Relaxed structures: Si0.71875Ge0.28125/Si0.25Ge0.75 on Ge(001)

Each layer is strained to the substrate's lattice, and an alloy is one quasirandom cell.

A superlattice of the two layers (Ge49Si47), relaxed in r2SCAN:
96
Lattice="7.9903 0 0 0 7.9903 0 0 0 32.7284" pbc="T T T"
Si 0.001 0.006 0.72
Ge 3.995 0.03 0.704
Si 4 3.965 0.686
Si 7.986 3.988 0.701
Si 6.017 0.034 2.037
Si 1.999 3.992 1.999
Si 5.992 3.959 2.005
Si 1.974 0.002 2.053
Si 1.993 2.016 3.345
Si 1.996 5.972 3.338
Ge 5.995 5.985 3.348
Si 5.998 2.004 3.367
Si 0.01 2.029 4.674
Si 3.986 2.024 4.665
Si 0.032 5.961 4.683
Si 3.964 5.965 4.673
Ge 0.042 0.001 6.014
Si 4.007 3.998 6.003
Si 7.979 3.994 6.013
Ge 3.953 7.986 6.005
Si 5.992 4.001 7.322
Ge 1.999 3.997 7.373
Si 2.003 7.988 7.425
Ge 5.988 7.984 7.372
Si 2.02 1.985 8.724
Ge 5.968 2.038 8.721
Ge 5.996 5.951 8.748
Si 1.996 6.004 8.75
Ge 0.032 2.004 10.091
Si 3.963 2.03 10.07
Si 0.028 5.986 10.1
Si 3.967 5.961 10.078
Ge 3.986 0.003 11.404
Si 0.019 4.017 11.439
Si 3.974 3.993 11.417
Si 0.007 7.969 11.427
Si 6.014 0.019 12.733
Si 5.99 3.976 12.712
Si 1.998 3.998 12.769
Si 1.975 7.988 12.769
Si 1.993 1.996 14.081
Si 5.996 2.001 14.052
Si 1.996 5.995 14.087
Ge 5.993 5.99 14.07
Si 4.004 1.995 15.377
Si 7.98 1.998 15.383
Si 0.022 5.993 15.413
Si 3.972 5.996 15.406
Ge 3.997 3.99 16.745
Ge 7.988 3.987 16.749
Ge 4.001 0.006 16.753
Ge 7.983 0.01 16.76
Ge 2.001 0.018 18.166
Ge 1.996 3.979 18.157
Ge 5.994 4.017 18.173
Ge 5.988 7.971 18.197
Ge 1.992 5.989 19.544
Ge 2.018 2.003 19.601
Ge 5.971 2.012 19.59
Si 5.996 5.982 19.558
Ge 4.016 5.96 20.927
Si 3.999 2.03 20.968
Ge 7.985 2.003 21.004
Ge 7.967 5.986 20.953
Ge 4.005 0.018 22.295
Si 0.016 4.011 22.349
Si 3.976 3.98 22.318
Si 7.981 7.974 22.327
Si 2.004 4.001 23.657
Ge 5.984 4.024 23.685
Ge 1.978 7.983 23.677
Ge 6.012 7.96 23.709
Ge 1.993 2.029 25.052
Ge 5.997 2.003 25.078
Ge 2.026 5.96 25.069
Si 5.966 5.987 25.093
Si 4.019 5.987 26.44
Ge 7.967 5.983 26.448
Ge 0.001 2.008 26.482
Ge 3.995 2.003 26.472
Ge 4 7.951 27.838
Ge 4.008 4.034 27.851
Ge 7.981 4.004 27.884
Ge 7.988 7.982 27.872
Ge 2.005 4.008 29.262
Ge 5.988 4.025 29.301
Ge 2.01 7.979 29.264
Ge 5.983 7.961 29.288
Ge 2.03 2.001 30.668
Ge 5.963 1.996 30.687
Ge 1.995 5.992 30.684
Si 5.996 5.995 30.678
Ge 0.008 1.993 32.072
Si 3.99 2.019 32.063
Ge 4.026 5.97 32.058
Ge 7.959 5.997 32.079
